Sr2Ca2Zn2Bi3As (Cm)

This crystal was built from SrCaZnAs2 (Cmc21; itself a constructed crystal) by replacing 75% of the As by Bi in an ordered pattern.

The geometry is from r2SCAN (our DFT code, 500 eV cutoff) under symmetry constraints. Single-point runs followed with the hybrid HSE06 (VASP). Values from PBEsol (our DFT code) follow a separate relaxation.

Computing times, on virtual CPUs of a shared Intel Xeon server
Method | k-points | One run
r2SCAN (our DFT code) | 6×4×6 | 3.4 min on 2 CPUs
PBEsol (our DFT code) | 6×4×6 | 3 min on 1 CPU
r2SCAN+D3(BJ)-ATM (our DFT code) | 6×4×6 | 3.9 min on 2 CPUs
HISS (our DFT code) | 4×2×4 | 3.5 min on 2 CPUs
HSE06 (VASP) | 4×2×4 | not given
One run is the wall time to compute the 10-atom cell from scratch, at fixed geometry with those k-points, plus any analysis of its bands, orbitals and charges, which differs between methods. Semilocal runs correct the energies, forces and stresses of HISS (our DFT code) for a coarse k-mesh, and a single run's time leaves them out.

Spin-orbit coupling is left out of the properties listed below, though the crystal holds Bi.

Band gap (eV): r2SCAN gives 0.45, HSE06 gives 0.61, PBEsol gives 0.07
Formation energy (eV/atom): r2SCAN gives −0.922, PBEsol gives −0.777
Volume per atom (Å³): r2SCAN gives 29.70, PBEsol gives 28.71
Bulk modulus (GPa): PBEsol gives 39
Harmonic-mean electron mass (m_e): r2SCAN gives 0.078

In r2SCAN the gap is direct; the valence edge is mainly Bi p. The hybrid HISS in our DFT code disagrees on the band gap, giving 0.87 eV.

At 0 K, r2SCAN finds no imaginary vibration at the zone centre. Its r2SCAN energy of mixing from SrCaZnAs2 and SrCaZnBi2 in the Cmc21 structure is +9 meV/atom.

{"space_group": "Cm (No. 8)", "abc_angstrom": [17.89, 4.585, 7.243], "angles": [90, 90.36, 90], "sites": [["Ca", "2a", 0.987, 0, 0.1875], ["Ca", "2a", 0.0185, 0, 0.7027], ["Zn", "2a", 0.5902, 0, 0.3314], ["Zn", "2a", 0.4149, 0, 0.8653], ["Bi", "2a", 0.8346, 0, 0.9586], ["Bi", "2a", 0.1638, 0, 0.452], ["As", "2a", 0.5588, 0, 0.9779], ["Bi", "2a", 0.4376, 0, 0.4735], ["Sr", "2a", 0.8007, 0, 0.4721], ["Sr", "2a", 0.1937, 0, 0.9758]]}